Relaxed crystal structures

CaLa2Te4 (R-3m), relaxed in r2SCAN+rVV10:
{"group": "R-3m", "cell": {"a": 4.611, "c": 42.737}, "sites": [["Ca", "3a", 0, 0, 0], ["La", "6c", 0, 0, 0.4238], ["Te", "6c", 0, 0, 0.1277], ["Te", "6c", 0, 0, 0.2917]]}

CaLu2Te4 (R-3m), relaxed in r2SCAN+rVV10:
{"group": "R-3m", "cell": {"a": 4.322, "c": 42.215}, "sites": [["Ca", "3a", 0, 0, 0], ["Lu", "6c", 0, 0, 0.4242], ["Te", "6c", 0, 0, 0.1269], ["Te", "6c", 0, 0, 0.2884]]}

BaLu2Te4 (R-3m), relaxed in r2SCAN+rVV10:
{"group": "R-3m", "cell": {"a": 4.432, "c": 43.56}, "sites": [["Ba", "3a", 0, 0, 0], ["Lu", "6c", 0, 0, 0.428], ["Te", "6c", 0, 0, 0.1282], ["Te", "6c", 0, 0, 0.2817]]}

Th2SiTe2 (R-3m), relaxed in r2SCAN+rVV10:
{"group": "R-3m", "cell": {"a": 4.375, "c": 31.123}, "sites": [["Si", "3a", 0, 0, 0], ["Th", "6c", 0, 0, 0.3895], ["Te", "6c", 0, 0, 0.2185]]}

ThTe2 (Pnma), relaxed in r2SCAN+rVV10:
{"group": "Pnma", "cell": {"a": 8.237, "b": 4.638, "c": 9.896}, "sites": [["Th", "4c", 0.2442, 0.25, 0.1288], ["Te", "4c", 0.36, 0.25, 0.4305], ["Te", "4c", 0.4699, 0.25, 0.8391]]}

ThTe2 (P-62m), relaxed in r2SCAN+rVV10:
{"group": "P-62m", "cell": {"a": 8.435, "c": 4.569}, "sites": [["Th", "1b", 0, 0, 0.5], ["Th", "2c", "1/3", "2/3", 0], ["Te", "3f", 0.2627, 0, 0], ["Te", "3g", 0.6004, 0, 0.5]]}
